Relaxed surfaces of WSeBr (F-43m)

Miller indices refer to the conventional cell with roughly a = 10.3 Å. A slab's termination, or an adsorbate's site, needn't be the most stable one. Unless it was free, the lattice is the bulk crystal's, which may come from another functional.

A (100) slab (8 Br, 8 Se and 8 W atoms), relaxed in r2SCAN:
24
Lattice="7.2398 0 0 0 7.2398 0 0 0 22.6761" pbc="T T F"
Se 1.942 0 7.272
Se 5.298 0 7.272
Br 1.607 3.62 7.425
Br 5.633 3.62 7.425
W 0 1.417 7.901
W 0 5.823 7.901
W 1.423 0 9.763
W 5.817 0 9.763
Br 3.62 1.708 10.096
Br 3.62 5.532 10.096
Se 0 1.965 10.272
Se 0 5.274 10.272
Se 1.655 3.62 12.404
Se 5.585 3.62 12.404
Br 1.912 0 12.58
Br 5.328 0 12.58
W 3.62 2.197 12.913
W 3.62 5.043 12.913
W 2.203 3.62 14.775
W 5.037 3.62 14.775
Br 0 2.013 15.251
Br 0 5.227 15.251
Se 3.62 1.678 15.404
Se 3.62 5.562 15.404

A (210) slab (20 Br, 20 Se and 20 W atoms), relaxed in r2SCAN:
60
Lattice="10.2386 0 0 -5.1193 11.4471 0 0 0 27.6769" pbc="T T F"
Se 6.764 6.296 7.4
W 4.444 6.569 8.138
Se 3.927 8.927 8.552
Br -1.355 8.737 8.701
Br 6.26 2.947 8.809
W 6.302 8.182 9.053
Se 1.354 10.857 9.558
Se 3.613 5.004 9.789
W 6.14 5.506 9.796
Br -3.657 10.749 9.751
Br -1.435 5.159 9.992
W -1.007 10.923 10.313
W 4.137 7.355 10.614
Se 3.605 1.826 10.85
Br 1.369 7.507 11.004
W 6.042 1.339 11.075
Br 8.765 1.807 11.061
Se 6.499 7.418 11.341
Se 1.342 3.938 11.916
W 1.015 10.132 11.952
Br 6.334 3.978 12.073
Br 3.796 9.66 12.115
Se -1.368 9.511 12.272
W -1.05 4.135 12.506
W 4.104 0.441 12.874
Br 3.73 6.376 13.223
Se -1.431 6.464 13.219
Br 1.35 0.584 13.382
Se 6.505 0.645 13.394
W 0.95 5.894 13.399
W 0.95 3.263 14.278
Se -3.734 8.512 14.283
Br 1.35 8.574 14.295
Se 8.807 2.694 14.458
Br 3.73 2.782 14.454
W 4.104 8.717 14.803
W -1.05 5.023 15.171
Se 3.751 11.094 15.405
Br 6.334 5.179 15.604
Br -1.324 10.945 15.562
W -4.104 10.472 15.725
Se 1.342 5.22 15.761
Se 6.499 1.739 16.336
Br -1.474 7.35 16.616
W 6.042 7.818 16.602
Br 1.369 1.651 16.673
Se 3.605 7.332 16.827
W 4.137 1.802 17.063
W 4.112 9.681 17.364
Br -1.435 3.998 17.685
W 6.14 3.651 17.881
Se 3.613 4.153 17.888
Br 1.462 9.855 17.926
Se -3.765 9.748 18.119
W 6.302 0.976 18.623
Br 6.26 6.211 18.867
Br 8.883 0.421 18.976
Se 3.927 0.231 19.125
W 4.444 2.589 19.539
Se 6.764 2.861 20.277

A (100) slab (12 Br, 12 Se and 12 W atoms), relaxed in r2SCAN with the first 12 atoms held:
36
Lattice="7.2398 0 0 0 7.2398 0 0 0 27.7954" pbc="T T F"
Se 1.628 3.62 12.489
Se 5.612 3.62 12.489
Br 1.902 0 12.553
Br 5.338 0 12.553
W 3.62 2.222 12.909
W 3.62 5.018 12.909
W 2.222 3.62 14.887
W 5.018 3.62 14.887
Br 0 1.902 15.242
Br 0 5.338 15.242
Se 3.62 1.628 15.306
Se 3.62 5.612 15.306
Se 1.943 0 7.27
Se 5.296 0 7.27
Br 1.605 3.62 7.419
Br 5.635 3.62 7.419
W 0 1.416 7.897
W 0 5.824 7.897
W 1.422 0 9.76
W 5.818 0 9.76
Br 3.62 1.717 10.099
Br 3.62 5.523 10.099
Se 0 1.969 10.268
Se 0 5.27 10.268
Se 1.969 0 17.528
Se 5.27 0 17.528
Br 1.717 3.62 17.696
Br 5.523 3.62 17.696
W 0 1.422 18.036
W 0 5.818 18.036
W 1.416 0 19.898
W 5.824 0 19.898
Br 3.62 1.605 20.377
Br 3.62 5.635 20.377
Se 0 1.943 20.525
Se 0 5.296 20.525
